Relaxed crystal structures

Rh4O3 (P42/nmc), relaxed in r2SCAN:
{"group": "P4_2/nmc", "origin": 2, "cell": {"a": 5.733, "c": 5.091}, "sites": [["Rh", "8g", 0.25, 0.5194, 0.542], ["O", "2a", 0.75, 0.25, 0.75], ["O", "4d", 0.25, 0.25, 0.288]]}

Rh4O3 (R32), relaxed in r2SCAN:
{"group": "R32", "cell": {"a": 5.235, "c": 112.627}, "sites": [["O", "9d", 0.2984, 0, 0], ["O", "18f", 0.035, 0.6667, 0.0201], ["O", "18f", 0.9647, 0.3331, 0.0401], ["O", "18f", 0.7009, -0.0015, 0.0602], ["O", "18f", 0.6367, 0.6626, 0.0803], ["O", "18f", 0.3705, 0.3559, 0.1006], ["Rh", "6c", 0, 0, 0.0121], ["Rh", "6c", 0, 0, 0.3413], ["Rh", "6c", 0, 0, 0.3655], ["Rh", "6c", 0, 0, 0.6947], ["Rh", "6c", 0, 0, 0.7189], ["Rh", "6c", 0, 0, 0.0481], ["Rh", "6c", 0, 0, 0.0723], ["Rh", "6c", 0, 0, 0.4014], ["Rh", "6c", 0, 0, 0.425], ["Rh", "6c", 0, 0, 0.7563], ["Rh", "6c", 0, 0, 0.1092], ["Rh", "18f", 0.4983, 0.0003, 0.1178], ["Rh", "6c", 0, 0, 0.4705], ["Rh", "18f", 0.835, 0.6708, 0.137], ["Rh", "6c", 0, 0, 0.8236], ["Rh", "18f", 0.165, 0.3332, 0.1568]]}

Rh4O3 (P2/c), relaxed in r2SCAN:
{"group": "P2/c", "cell": {"a": 28.452, "b": 5.249, "c": 5.351, "beta": 91.27}, "sites": [["Rh", "4g", 0.0271, 0.7499, 0.0334], ["O", "4g", 0.0385, 0.6052, 0.3923], ["O", "2e", 0, 0.0487, 0.25], ["Rh", "4g", 0.1004, 0.7508, 0.5424], ["Rh", "4g", 0.1544, 0.749, 0.9881], ["O", "4g", 0.0888, 0.896, 0.8977], ["O", "4g", 0.1666, 0.8956, 0.6327], ["O", "4g", 0.1271, 0.4515, 0.7651], ["Rh", "4g", 0.2289, 0.7509, 0.4953], ["Rh", "4g", 0.2837, 0.7475, 0.0687], ["O", "4g", 0.2148, 0.6027, 0.135], ["O", "4g", 0.2946, 0.603, 0.4157], ["O", "4g", 0.2578, 0.0487, 0.28], ["Rh", "4g", 0.3627, 0.7444, 0.4883], ["Rh", "4g", 0.3687, 0.76, 0.989], ["Rh", "4g", 0.4321, 0.0025, 0.2411], ["Rh", "4g", 0.4319, 0.5017, 0.2426], ["Rh", "4g", 0.5004, 0.2506, 0.0013]]}

Rh4O3 (P321), relaxed in r2SCAN:
{"group": "P321", "cell": {"a": 5.226, "c": 38.321}, "sites": [["O", "3e", 0.2986, 0, 0], ["O", "6g", 0.0348, 0.6667, 0.0591], ["O", "6g", 0.965, 0.3331, 0.1182], ["O", "6g", 0.7007, -0.0009, 0.1773], ["O", "6g", 0.6337, 0.6658, 0.2364], ["O", "6g", 0.3589, 0.3369, 0.2956], ["Rh", "2c", 0, 0, 0.0355], ["Rh", "2d", "1/3", "2/3", 0.0236], ["Rh", "2d", "1/3", "2/3", 0.0947], ["Rh", "2d", "2/3", "1/3", 0.0827], ["Rh", "2d", "2/3", "1/3", 0.1538], ["Rh", "2c", 0, 0, 0.1418], ["Rh", "2c", 0, 0, 0.2128], ["Rh", "2d", "1/3", "2/3", 0.201], ["Rh", "2d", "1/3", "2/3", 0.2721], ["Rh", "2d", "2/3", "1/3", 0.2603], ["Rh", "2c", 0, 0, 0.3237], ["Rh", "2d", "2/3", "1/3", 0.3303], ["Rh", "2d", "1/3", "2/3", 0.3851], ["Rh", "6g", 0.8325, 0.6715, 0.3834], ["Rh", "2d", "2/3", "1/3", 0.4424], ["Rh", "6g", 0.1672, 0.3339, 0.442], ["Rh", "1b", 0, 0, 0.5], ["Rh", "3f", 0.5013, 0, 0.5]]}

Rh4O3 (R-3m), relaxed in r2SCAN:
{"group": "R-3m", "cell": {"a": 2.929, "c": 67.678}, "sites": [["Rh", "3a", 0, 0, 0], ["O", "6c", 0, 0, 0.3495], ["Rh", "6c", 0, 0, 0.3797], ["Rh", "6c", 0, 0, 0.7417], ["O", "6c", 0, 0, 0.7714], ["Rh", "6c", 0, 0, 0.1213], ["O", "6c", 0, 0, 0.4706], ["Rh", "3b", 0, 0, 0.5]]}

RhO (R-3m), relaxed in r2SCAN:
{"group": "R-3m", "cell": {"a": 2.965, "c": 18.356}, "sites": [["Rh", "3a", 0, 0, 0], ["Rh", "3b", 0, 0, 0.5], ["O", "6c", 0, 0, 0.108]]}

Rh4O3 (P321), relaxed in r2SCAN:
{"group": "P321", "cell": {"a": 5.267, "c": 37.033}, "sites": [["O", "3e", 0.2979, 0, 0], ["O", "6g", 0.0355, 0.6666, 0.0606], ["O", "6g", 0.9639, 0.3327, 0.1211], ["O", "6g", 0.7005, -0.0029, 0.1815], ["O", "6g", 0.638, 0.6574, 0.2417], ["O", "6g", 0.3327, 0.3356, 0.3], ["Rh", "2c", 0, 0, 0.0366], ["Rh", "2d", "1/3", "2/3", 0.024], ["Rh", "2d", "1/3", "2/3", 0.0972], ["Rh", "2d", "2/3", "1/3", 0.0845], ["Rh", "2d", "2/3", "1/3", 0.1578], ["Rh", "2c", 0, 0, 0.1451], ["Rh", "2c", 0, 0, 0.2185], ["Rh", "2d", "1/3", "2/3", 0.205], ["Rh", "2d", "1/3", "2/3", 0.2757], ["Rh", "2d", "2/3", "1/3", 0.2712], ["Rh", "2d", "2/3", "1/3", 0.3528], ["Rh", "6g", 0.1847, 0.3333, 0.3506], ["Rh", "2c", 0, 0, 0.4107], ["Rh", "6g", 0.4972, -0.001, 0.4102], ["Rh", "2d", "1/3", "2/3", 0.47], ["Rh", "6g", 0.8316, 0.6667, 0.4701]]}

Rh4O3 (P-4m2), relaxed in r2SCAN:
{"group": "P-4m2", "cell": {"a": 2.773, "c": 10.686}, "sites": [["O", "1a", 0, 0, 0], ["O", "2e", 0, 0, 0.2728], ["Rh", "2g", 0, 0.5, 0.8638], ["Rh", "2g", 0, 0.5, 0.4121]]}

Rh4O3 (P-4m2), relaxed in r2SCAN:
{"group": "P-4m2", "cell": {"a": 2.759, "c": 117.362}, "sites": [["O", "1a", 0, 0, 0], ["O", "2e", 0, 0, 0.025], ["O", "2e", 0, 0, 0.0501], ["O", "2e", 0, 0, 0.0751], ["O", "2e", 0, 0, 0.1001], ["O", "2e", 0, 0, 0.1251], ["O", "2e", 0, 0, 0.1502], ["O", "2e", 0, 0, 0.1752], ["O", "2e", 0, 0, 0.2002], ["O", "2e", 0, 0, 0.2252], ["O", "2e", 0, 0, 0.2503], ["O", "2e", 0, 0, 0.2753], ["O", "2e", 0, 0, 0.3003], ["O", "2e", 0, 0, 0.3254], ["O", "2e", 0, 0, 0.3504], ["O", "2e", 0, 0, 0.3754], ["O", "2e", 0, 0, 0.4003], ["Rh", "2g", 0, 0.5, 0.9875], ["Rh", "2g", 0, 0.5, 0.0375], ["Rh", "2g", 0, 0.5, 0.9374], ["Rh", "2g", 0, 0.5, 0.0876], ["Rh", "2g", 0, 0.5, 0.8874], ["Rh", "2g", 0, 0.5, 0.1376], ["Rh", "2g", 0, 0.5, 0.8373], ["Rh", "2g", 0, 0.5, 0.1877], ["Rh", "2g", 0, 0.5, 0.7873], ["Rh", "2g", 0, 0.5, 0.2378], ["Rh", "2g", 0, 0.5, 0.7372], ["Rh", "2g", 0, 0.5, 0.2878], ["Rh", "2g", 0, 0.5, 0.6872], ["Rh", "2g", 0, 0.5, 0.3379], ["Rh", "2g", 0, 0.5, 0.6372], ["Rh", "2g", 0, 0.5, 0.3878], ["Rh", "2g", 0, 0.5, 0.5871], ["Rh", "2g", 0, 0.5, 0.429], ["Rh", "2g", 0, 0.5, 0.5553], ["Rh", "2g", 0, 0.5, 0.4605], ["Rh", "2g", 0, 0.5, 0.5237], ["Rh", "2g", 0, 0.5, 0.4921]]}

Rh4O3 (P-4m2), relaxed in r2SCAN:
{"group": "P-4m2", "cell": {"a": 2.762, "c": 53.318}, "sites": [["Rh", "2g", 0, 0.5, 0.0275], ["Rh", "2g", 0, 0.5, 0.1376], ["Rh", "2g", 0, 0.5, 0.2477], ["Rh", "2g", 0, 0.5, 0.3575], ["Rh", "2g", 0, 0.5, 0.4481], ["Rh", "2g", 0, 0.5, 0.5174], ["Rh", "2g", 0, 0.5, 0.5872], ["Rh", "2g", 0, 0.5, 0.6973], ["Rh", "2g", 0, 0.5, 0.8073], ["Rh", "2g", 0, 0.5, 0.9174], ["O", "1a", 0, 0, 0], ["O", "2e", 0, 0, 0.0551], ["O", "2e", 0, 0, 0.1101], ["O", "2e", 0, 0, 0.1652], ["O", "2e", 0, 0, 0.2202], ["O", "2e", 0, 0, 0.2753], ["O", "2e", 0, 0, 0.3303], ["O", "2e", 0, 0, 0.3851]]}

Rh4O3 (I41/amd), relaxed in r2SCAN:
{"group": "I4_1/amd", "origin": 2, "cell": {"a": 5.549, "c": 11.341}, "sites": [["Rh", "8c", 0, 0, 0], ["Rh", "8d", 0, 0, 0.5], ["O", "8e", 0, 0.25, 0.1224], ["O", "4b", 0, 0.25, 0.375]]}

Rh4O3 (R32), no spin, relaxed in r2SCAN:
{"group": "R32", "cell": {"a": 5.199, "c": 52.34}, "sites": [["O", "9d", 0.2987, 0, 0], ["O", "18f", 0.0258, 0.6627, 0.0436], ["O", "18f", 0.9854, 0.356, 0.0877], ["Rh", "6c", 0, 0, 0.0261], ["Rh", "6c", 0, 0, 0.3504], ["Rh", "6c", 0, 0, 0.4015], ["Rh", "6c", 0, 0, 0.7305], ["Rh", "6c", 0, 0, 0.106], ["Rh", "18f", 0.5041, 0.0003, 0.1251], ["Rh", "3b", 0, 0, 0.5], ["Rh", "9e", 0.5025, 0, 0.5]]}

Rh4O3 (Pmmm), relaxed in r2SCAN:
{"group": "Pmmm", "cell": {"a": 2.757, "b": 2.766, "c": 63.987}, "sites": [["Rh", "1a", 0, 0, 0], ["Rh", "1c", 0, 0, 0.5], ["Rh", "2q", 0, 0, 0.0578], ["Rh", "2q", 0, 0, 0.1333], ["Rh", "2q", 0, 0, 0.2248], ["Rh", "2q", 0, 0, 0.3165], ["Rh", "2q", 0, 0, 0.4083], ["Rh", "2t", 0.5, 0.5, 0.029], ["Rh", "2t", 0.5, 0.5, 0.0872], ["Rh", "2t", 0.5, 0.5, 0.179], ["Rh", "2t", 0.5, 0.5, 0.2707], ["Rh", "2t", 0.5, 0.5, 0.3624], ["Rh", "2t", 0.5, 0.5, 0.4541], ["O", "2r", 0, 0.5, 0.1103], ["O", "2r", 0, 0.5, 0.1559], ["O", "2r", 0, 0.5, 0.2019], ["O", "2r", 0, 0.5, 0.2477], ["O", "2r", 0, 0.5, 0.2936], ["O", "2r", 0, 0.5, 0.3394], ["O", "2r", 0, 0.5, 0.3854], ["O", "2r", 0, 0.5, 0.4312], ["O", "2r", 0, 0.5, 0.4771]]}
